Relaxed crystal structures

SrP3 (C2/m), relaxed in r2SCAN:
{"group": "C2/m", "cell": {"a": 9.196, "b": 7.345, "c": 5.745, "beta": 113.31}, "sites": [["Sr", "4i", 0.1623, 0, 0.3545], ["P", "4i", 0.4876, 0, 0.1886], ["P", "8j", 0.1406, 0.2463, 0.8213]]}

SrPd2P4 (I4/mmm), relaxed in r2SCAN:
{"group": "I4/mmm", "cell": {"a": 6.943, "c": 5.668}, "sites": [["Sr", "2a", 0, 0, 0], ["Pd", "4d", 0, 0.5, 0.25], ["P", "8j", 0.2783, 0.5, 0]]}

SrCu2P4 (I4/mmm), relaxed in r2SCAN:
{"group": "I4/mmm", "cell": {"a": 6.699, "c": 5.76}, "sites": [["Sr", "2a", 0, 0, 0], ["Cu", "4d", 0, 0.5, 0.25], ["P", "8j", 0.2651, 0.5, 0]]}

SrCu2P4 (I4/mmm), relaxed in PBE:
{"group": "I4/mmm", "cell": {"a": 6.739, "c": 5.808}, "sites": [["Sr", "2a", 0, 0, 0], ["Cu", "4d", 0, 0.5, 0.25], ["P", "8j", 0.265, 0.5, 0]]}

SrRh2P4 (I4/mmm), relaxed in r2SCAN:
{"group": "I4/mmm", "cell": {"a": 6.802, "c": 5.57}, "sites": [["Sr", "2a", 0, 0, 0], ["Rh", "4d", 0, 0.5, 0.25], ["P", "8j", 0.2694, 0.5, 0]]}

CaCu2P2 (C2/m), no spin, relaxed in r2SCAN:
{"group": "I2/m", "cell": {"a": 4.041, "b": 4.005, "c": 9.622, "beta": 89.51}, "sites": [["Ca", "2a", 0, 0, 0], ["Cu", "4i", 0.4625, 0, 0.2478], ["P", "4i", 0.9642, 0, 0.3808]]}

SrAg2P2 (I4/mmm), relaxed in r2SCAN:
{"group": "I4/mmm", "cell": {"a": 4.321, "c": 10.787}, "sites": [["Sr", "2a", 0, 0, 0], ["Ag", "4d", 0, 0.5, 0.25], ["P", "4e", 0, 0, 0.3938]]}

SrRh4P3 (P4/mmm), relaxed in r2SCAN:
{"group": "P4/mmm", "cell": {"a": 3.925, "c": 8.665}, "sites": [["Sr", "1a", 0, 0, 0], ["Rh", "4i", 0, 0.5, 0.3365], ["P", "2h", 0.5, 0.5, 0.1939], ["P", "1b", 0, 0, 0.5]]}
